Relaxed structures from a DFT study of SiH3SiHSiH3 adsorbed on Si/Ti-terminated C54-TiSi2(131) (axes a < b < c)

They can include metastable forms and reference structures, such as a clean host or a free molecule. Learned potentials proposed many of the starting structures, and made any amorphous part.

A slab (H7Si51Ti24), relaxed in rev-vdW-DF2 with the first 36 atoms held:
82
Lattice="11.2998 0 0 -0.3276 9.7828 0 0 0 25" pbc="T T F"
Ti 2.534 0.134 6.02
Si -0.004 1.211 6
Si 8.731 2.317 6.04
Ti 6.192 3.394 6.02
Si 3.653 4.472 6
Si 1.088 5.578 6.04
Ti 9.849 6.655 6.02
Si 7.311 7.733 6
Si 4.746 8.839 6.04
Si 6.667 0.95 6.575
Si 4.103 2.057 6.615
Ti 1.564 3.134 6.596
Si 10.325 4.211 6.575
Si 7.76 5.317 6.615
Ti 5.221 6.395 6.596
Si 2.682 7.472 6.575
Si 0.117 8.578 6.615
Ti 8.879 9.656 6.596
Si 4.083 0.167 8.302
Si 1.518 1.274 8.342
Ti 10.279 2.351 8.322
Si 7.74 3.428 8.302
Si 5.175 4.535 8.342
Ti 2.636 5.612 8.322
Si 0.098 6.689 8.302
Si 8.832 7.796 8.342
Ti 6.294 8.873 8.322
Si 8.189 1.013 8.918
Ti 5.651 2.09 8.898
Si 3.112 3.168 8.878
Si 0.547 4.274 8.918
Ti 9.308 5.351 8.898
Si 6.769 6.428 8.878
Si 4.204 7.535 8.918
Ti 1.666 8.612 8.898
Si 10.427 9.69 8.878
Si 0.525 2.398 10.61
Si 4.173 5.669 10.626
Si 5.635 0.263 10.67
Ti 3.039 1.336 10.669
Si 9.267 3.505 10.68
Ti 6.72 4.587 10.657
Si 1.572 6.743 10.666
Ti 10.35 7.853 10.682
Si 7.847 8.915 10.653
Si 3.13 8.641 11.07
Ti 9.753 1.047 11.185
Si 7.217 2.14 11.196
Si 4.621 3.257 11.225
Ti 2.094 4.299 11.241
Si 10.866 5.403 11.187
Si 8.297 6.486 11.237
Ti 5.77 7.552 11.249
Si 0.926 0.02 11.261
Ti 10.827 3.545 12.886
Si 5.696 5.699 12.931
Ti 3.169 6.839 12.941
Si 0.673 7.824 12.881
Ti 7.121 0.381 13.028
Si 1.971 2.45 12.968
Si 8.339 4.584 12.962
Si 4.617 8.955 12.989
Si 9.269 9.01 12.994
Si 4.508 1.51 13.058
Ti 6.233 3.265 13.44
Si 3.683 4.308 13.433
Ti 9.883 6.527 13.448
Si -0.033 1.035 13.475
Si 8.838 2.142 13.466
Si 1.057 5.443 13.511
Ti 2.215 9.754 13.482
Si 7.367 7.496 13.585
H 3.76 6.54 14.654
Si 3.718 8.127 15.185
Si 6.119 8.726 15.165
H 2.986 9.599 15.244
H 6.497 3.134 15.301
Si 6.639 1.518 15.438
H 5.373 1.298 16.239
H 7.74 1.58 16.451
H 3.348 7.727 16.583
H 6.628 8.728 16.584

A slab (H7Si51Ti24), relaxed in rev-vdW-DF2 with the first 36 atoms held:
82
Lattice="11.2998 0 0 -0.3276 9.7828 0 0 0 25" pbc="T T F"
Ti 2.534 0.134 6.02
Si -0.004 1.211 6
Si 8.731 2.317 6.04
Ti 6.192 3.394 6.02
Si 3.653 4.472 6
Si 1.088 5.578 6.04
Ti 9.849 6.655 6.02
Si 7.311 7.733 6
Si 4.746 8.839 6.04
Si 6.667 0.95 6.575
Si 4.103 2.057 6.615
Ti 1.564 3.134 6.596
Si 10.325 4.211 6.575
Si 7.76 5.317 6.615
Ti 5.221 6.395 6.596
Si 2.682 7.472 6.575
Si 0.117 8.578 6.615
Ti 8.879 9.656 6.596
Si 4.083 0.167 8.302
Si 1.518 1.274 8.342
Ti 10.279 2.351 8.322
Si 7.74 3.428 8.302
Si 5.175 4.535 8.342
Ti 2.636 5.612 8.322
Si 0.098 6.689 8.302
Si 8.832 7.796 8.342
Ti 6.294 8.873 8.322
Si 8.189 1.013 8.918
Ti 5.651 2.09 8.898
Si 3.112 3.168 8.878
Si 0.547 4.274 8.918
Ti 9.308 5.351 8.898
Si 6.769 6.428 8.878
Si 4.204 7.535 8.918
Ti 1.666 8.612 8.898
Si 10.427 9.69 8.878
Si 0.522 2.378 10.647
Si 9.286 3.455 10.587
Ti 6.687 4.589 10.644
Si 4.163 5.659 10.595
Si 7.832 8.923 10.613
Si 5.592 0.263 10.698
Ti 3.059 1.322 10.66
Si 1.603 6.782 10.709
Ti 10.358 7.845 10.683
Si 7.22 2.15 11.195
Ti 2.104 4.292 11.184
Si 10.86 5.392 11.168
Ti 5.748 7.567 11.215
Si 3.232 8.669 11.179
Ti 9.731 1.028 11.271
Si 4.592 3.271 11.28
Si 8.245 6.534 11.255
Si 0.638 9.758 11.286
Si 8.358 4.461 12.664
Ti 7.15 0.298 12.896
Si 4.692 1.315 12.915
Si 2.052 2.457 12.945
Si 5.545 5.725 12.946
Ti 3.154 6.827 12.886
Ti 10.806 3.547 12.993
Si 9.324 8.96 13.002
Si 0.645 7.834 13.056
Si 1.121 5.442 13.36
Si 7.271 7.649 13.444
Ti 2.562 0.003 13.462
Si 0.053 0.999 13.459
Ti 6.246 3.336 13.488
Si 3.568 4.353 13.529
Ti 9.784 6.42 13.52
Si 4.749 8.665 13.525
Si 8.68 2.178 13.577
Si 7.36 5.491 14.73
H 0.001 3.586 14.85
H 6.909 3.912 15.15
Si 9.977 4.515 15.16
H 10.471 6.037 15.362
H 9.667 4.101 16.564
Si 6.773 6.333 16.852
H 5.295 6.554 16.923
H 7.478 7.631 17.077
H 7.165 5.361 17.92

A slab (H7Si51Ti24), relaxed in rev-vdW-DF2 with the first 36 atoms held:
82
Lattice="11.2998 0 0 -0.3276 9.7828 0 0 0 25" pbc="T T F"
Ti 2.534 0.134 6.02
Si -0.004 1.211 6
Si 8.731 2.317 6.04
Ti 6.192 3.394 6.02
Si 3.653 4.472 6
Si 1.088 5.578 6.04
Ti 9.849 6.655 6.02
Si 7.311 7.733 6
Si 4.746 8.839 6.04
Si 6.667 0.95 6.575
Si 4.103 2.057 6.615
Ti 1.564 3.134 6.596
Si 10.325 4.211 6.575
Si 7.76 5.317 6.615
Ti 5.221 6.395 6.596
Si 2.682 7.472 6.575
Si 0.117 8.578 6.615
Ti 8.879 9.656 6.596
Si 4.083 0.167 8.302
Si 1.518 1.274 8.342
Ti 10.279 2.351 8.322
Si 7.74 3.428 8.302
Si 5.175 4.535 8.342
Ti 2.636 5.612 8.322
Si 0.098 6.689 8.302
Si 8.832 7.796 8.342
Ti 6.294 8.873 8.322
Si 8.189 1.013 8.918
Ti 5.651 2.09 8.898
Si 3.112 3.168 8.878
Si 0.547 4.274 8.918
Ti 9.308 5.351 8.898
Si 6.769 6.428 8.878
Si 4.204 7.535 8.918
Ti 1.666 8.612 8.898
Si 10.427 9.69 8.878
Si 0.517 2.397 10.62
Si 4.173 5.655 10.613
Si 5.59 0.261 10.697
Ti 3.035 1.333 10.656
Si 9.26 3.51 10.681
Ti 6.707 4.577 10.659
Si 1.614 6.777 10.681
Ti 10.368 7.844 10.66
Si 7.821 8.914 10.667
Ti 9.746 1.042 11.173
Si 7.232 2.118 11.194
Ti 2.087 4.308 11.197
Si 10.892 5.405 11.182
Si 8.3 6.486 11.22
Si 3.228 8.679 11.192
Si 0.944 0.004 11.26
Si 4.604 3.264 11.252
Ti 5.731 7.563 11.298
Si 4.583 1.343 12.896
Ti 10.796 3.547 12.886
Si 8.325 4.562 12.929
Si 5.619 5.646 12.948
Ti 3.142 6.784 12.884
Si 0.682 7.816 12.882
Si 9.303 8.992 12.943
Si 1.972 2.487 12.961
Ti 7.086 0.305 13.05
Ti 2.494 0.025 13.448
Si 7.344 7.432 13.416
Si 11.259 1.048 13.465
Si 8.82 2.095 13.472
Ti 6.228 3.207 13.462
Si 3.578 4.314 13.512
Si 1.099 5.381 13.519
Ti 9.862 6.551 13.491
Si 4.579 8.746 13.482
H 6.055 2.976 15.314
Si 7.175 8.766 15.304
Si 6.451 1.389 15.433
H 10.153 7.013 15.365
H 5.174 0.971 16.117
Si 9.31 8.106 16.107
H 10.341 9.159 16.349
H 6.186 8.326 16.357
H 7.442 1.645 16.539
H 9.11 7.347 17.386

A slab (H7Si51Ti24), relaxed in rev-vdW-DF2 with the first 36 atoms held:
82
Lattice="11.2998 0 0 -0.3276 9.7828 0 0 0 25" pbc="T T F"
Ti 2.534 0.134 6.02
Si -0.004 1.211 6
Si 8.731 2.317 6.04
Ti 6.192 3.394 6.02
Si 3.653 4.472 6
Si 1.088 5.578 6.04
Ti 9.849 6.655 6.02
Si 7.311 7.733 6
Si 4.746 8.839 6.04
Si 6.667 0.95 6.575
Si 4.103 2.057 6.615
Ti 1.564 3.134 6.596
Si 10.325 4.211 6.575
Si 7.76 5.317 6.615
Ti 5.221 6.395 6.596
Si 2.682 7.472 6.575
Si 0.117 8.578 6.615
Ti 8.879 9.656 6.596
Si 4.083 0.167 8.302
Si 1.518 1.274 8.342
Ti 10.279 2.351 8.322
Si 7.74 3.428 8.302
Si 5.175 4.535 8.342
Ti 2.636 5.612 8.322
Si 0.098 6.689 8.302
Si 8.832 7.796 8.342
Ti 6.294 8.873 8.322
Si 8.189 1.013 8.918
Ti 5.651 2.09 8.898
Si 3.112 3.168 8.878
Si 0.547 4.274 8.918
Ti 9.308 5.351 8.898
Si 6.769 6.428 8.878
Si 4.204 7.535 8.918
Ti 1.666 8.612 8.898
Si 10.427 9.69 8.878
Si 9.284 3.453 10.582
Ti 6.688 4.593 10.642
Si 4.163 5.659 10.601
Si 7.833 8.923 10.613
Si 5.594 0.26 10.694
Ti 3.058 1.322 10.651
Si 0.521 2.377 10.652
Si 1.603 6.782 10.711
Ti 10.357 7.845 10.683
Si 7.217 2.152 11.202
Ti 2.103 4.289 11.18
Si 10.853 5.39 11.16
Si 8.243 6.533 11.247
Ti 5.746 7.566 11.226
Si 3.233 8.669 11.181
Ti 9.727 1.029 11.279
Si 4.598 3.268 11.294
Si 0.64 9.757 11.279
Si 8.359 4.452 12.643
Ti 7.154 0.294 12.9
Si 4.683 1.306 12.888
Ti 3.154 6.83 12.89
Si 2.074 2.462 12.96
Ti 10.803 3.55 12.989
Si 5.538 5.721 12.968
Si 9.335 8.964 13.011
Si 0.643 7.838 13.054
Si 1.122 5.445 13.342
Si 7.287 7.642 13.418
Ti 2.562 0.003 13.457
Si 0.067 1.006 13.452
Ti 6.239 3.324 13.5
Si 3.564 4.358 13.544
Ti 9.782 6.416 13.515
Si 4.747 8.673 13.542
Si 8.677 2.194 13.591
Si 7.432 5.488 14.733
H 0.042 3.582 14.809
H 5.735 2.439 15.214
Si 10.026 4.539 15.171
H 10.515 6.08 15.314
Si 6.647 3.413 16.047
H 7.021 6.144 16.035
H 9.898 4.18 16.62
H 7.607 2.56 16.807
H 5.739 4.082 17.028
